Relaxed surfaces of TlHfScSe4 (Pnma)

Miller indices refer to the conventional cell with roughly a = 12.5 Å, b = 3.9 Å, c = 14.6 Å. A slab's termination, or an adsorbate's site, needn't be the most stable one. Unless it was free, the lattice is the bulk crystal's, which may come from another functional.

A (001) slab (4 Hf, 4 Sc, 16 Se and 4 Tl atoms), relaxed in r2SCAN:
28
Lattice="3.8632 0 0 0 12.4808 0 0 0 28.6888" pbc="T T F"
Se 2.897 12.104 7.484
Tl 2.897 2.852 8.141
Se 0.966 8.861 8.476
Hf 0.966 11.437 9.081
Se 0.966 5.334 9.279
Sc 2.897 7.249 9.315
Se 0.966 1.48 10.202
Se 2.897 10.985 11.013
Sc 0.966 5.388 11.94
Se 2.897 7.237 11.88
Hf 2.897 0.939 12.043
Se 2.897 3.618 12.61
Tl 0.966 9.504 13.329
Se 0.966 0.372 13.745
Se 0.966 6.612 14.944
Tl 0.966 3.264 15.36
Se 2.897 9.858 16.079
Hf 2.897 7.18 16.645
Sc 0.966 11.629 16.749
Se 2.897 0.997 16.809
Se 2.897 4.744 17.676
Se 0.966 7.72 18.487
Sc 2.897 1.008 19.373
Se 0.966 11.575 19.409
Hf 0.966 5.196 19.608
Se 0.966 2.62 20.213
Tl 2.897 9.092 20.548
Se 2.897 5.863 21.204

A (102) slab (8 Hf, 8 Sc, 32 Se and 8 Tl atoms), relaxed in r2SCAN:
56
Lattice="3.8632 0 0 0 29.0339 0 0 0 26.8841" pbc="T T F"
Se 0.966 6.358 7.448
Se 0.966 23.011 7.409
Tl 2.897 3.884 7.596
Se 0.966 14.882 7.725
Tl 0.966 17.977 7.957
Se 0.966 27.281 8.749
Sc 2.897 7.252 8.976
Hf 2.897 22.346 8.966
Se 2.897 11.849 9.09
Hf 2.897 14.523 9.433
Sc 2.897 28.847 9.61
Se 0.966 1.784 9.741
Se 0.966 20.682 9.961
Se 0.966 8.799 10.099
Se 2.897 17.148 10.265
Se 2.897 5.044 10.573
Se 2.897 24.187 10.771
Hf 0.966 11.438 10.897
Sc 0.966 26.062 11.089
Se 0.966 14.048 11.321
Hf 0.966 3.539 11.687
Sc 0.966 18.487 11.759
Se 2.897 27.725 11.894
Tl 2.897 7.927 12.598
Se 2.897 11.055 12.73
Tl 0.966 22.345 12.886
Se 2.897 2.305 13.036
Se 2.897 19.775 13.052
Se 0.966 5.268 13.848
Se 0.966 16.832 13.832
Tl 2.897 14.262 13.998
Se 0.966 25.552 14.155
Tl 0.966 28.68 14.287
Se 0.966 8.883 14.99
Sc 2.897 18.12 15.125
Hf 2.897 4.034 15.197
Se 2.897 22.559 15.563
Sc 2.897 10.545 15.796
Hf 2.897 25.169 15.987
Se 0.966 12.42 16.113
Se 0.966 2.529 16.311
Se 0.966 19.459 16.62
Se 2.897 27.808 16.785
Se 2.897 15.925 16.923
Se 2.897 5.789 17.143
Sc 0.966 7.761 17.275
Hf 0.966 22.085 17.451
Se 0.966 24.759 17.794
Sc 0.966 0.321 17.909
Hf 0.966 14.261 17.918
Se 2.897 9.326 18.136
Tl 2.897 18.63 18.927
Se 2.897 21.725 19.159
Tl 0.966 3.689 19.288
Se 2.897 1.216 19.437
Se 2.897 13.596 19.475

A (100) slab (4 Hf, 4 Sc, 16 Se and 4 Tl atoms), relaxed in r2SCAN:
28
Lattice="3.8632 0 0 0 14.8284 0 0 0 27.3489" pbc="T T F"
Tl 0.966 2.989 7.516
Se 2.897 5.218 7.998
Se 2.897 0.227 9.108
Se 0.966 8.637 9.375
Sc 0.966 6.045 9.646
Hf 0.966 13.442 10.013
Se 2.897 11.678 10.232
Se 0.966 2.999 10.852
Sc 2.897 8.874 11.128
Se 2.897 6.295 11.525
Hf 2.897 1.444 11.689
Se 0.966 14.42 12.318
Se 0.966 9.468 13.146
Tl 0.966 4.669 13.56
Tl 2.897 12.083 13.789
Se 2.897 2.054 14.203
Se 2.897 7.005 15.031
Hf 0.966 8.858 15.66
Se 0.966 13.709 15.824
Sc 0.966 1.46 16.22
Se 2.897 10.414 16.497
Se 0.966 4.264 17.117
Hf 2.897 6.027 17.335
Sc 2.897 13.459 17.703
Se 2.897 1.222 17.974
Se 0.966 7.641 18.241
Se 0.966 12.632 19.351
Tl 2.897 10.403 19.833
